Relaxed structures from a DFT study of gaseous SiCl2(NCO); name: dichloro(isocyanato)silicon

They can include metastable forms and fragments. An ion may have rearranged or come apart. Learned potentials proposed many of the starting structures.

The neutral form of SiCl2(NCO) (1 C, 2 Cl, 1 N, 1 O and 1 Si atoms, doublet), relaxed in ωB97X-D3(BJ):
6
pbc="F F F"
Si -0.789 0.491 0.694
Cl 0.245 1.189 2.309
Cl -1.635 2.06 -0.296
O 1.152 -2.196 -1.449
C 0.72 -1.267 -0.901
N 0.308 -0.277 -0.358

The cation of SiCl2(NCO) (1 C, 2 Cl, 1 N, 1 O and 1 Si atoms, charge +1, singlet), relaxed in ωB97X-D3(BJ):
6
pbc="F F F"
Si 0.307 -0.351 0.963
Cl -0.061 -2.185 1.499
Cl 1.236 0.826 2.203
O -0.834 0.948 -2.605
C -0.502 0.578 -1.579
N -0.146 0.183 -0.481

The anion of SiCl2(NCO) (1 C, 2 Cl, 1 N, 1 O and 1 Si atoms, charge -1, singlet), relaxed in ωB97X-D3(BJ):
6
pbc="F F F"
Si -1.233 0.521 0.351
Cl -0.609 0.468 2.451
Cl -0.533 2.545 -0.107
O 1.364 -2.024 -1.502
C 0.781 -1.183 -0.901
N 0.231 -0.327 -0.293
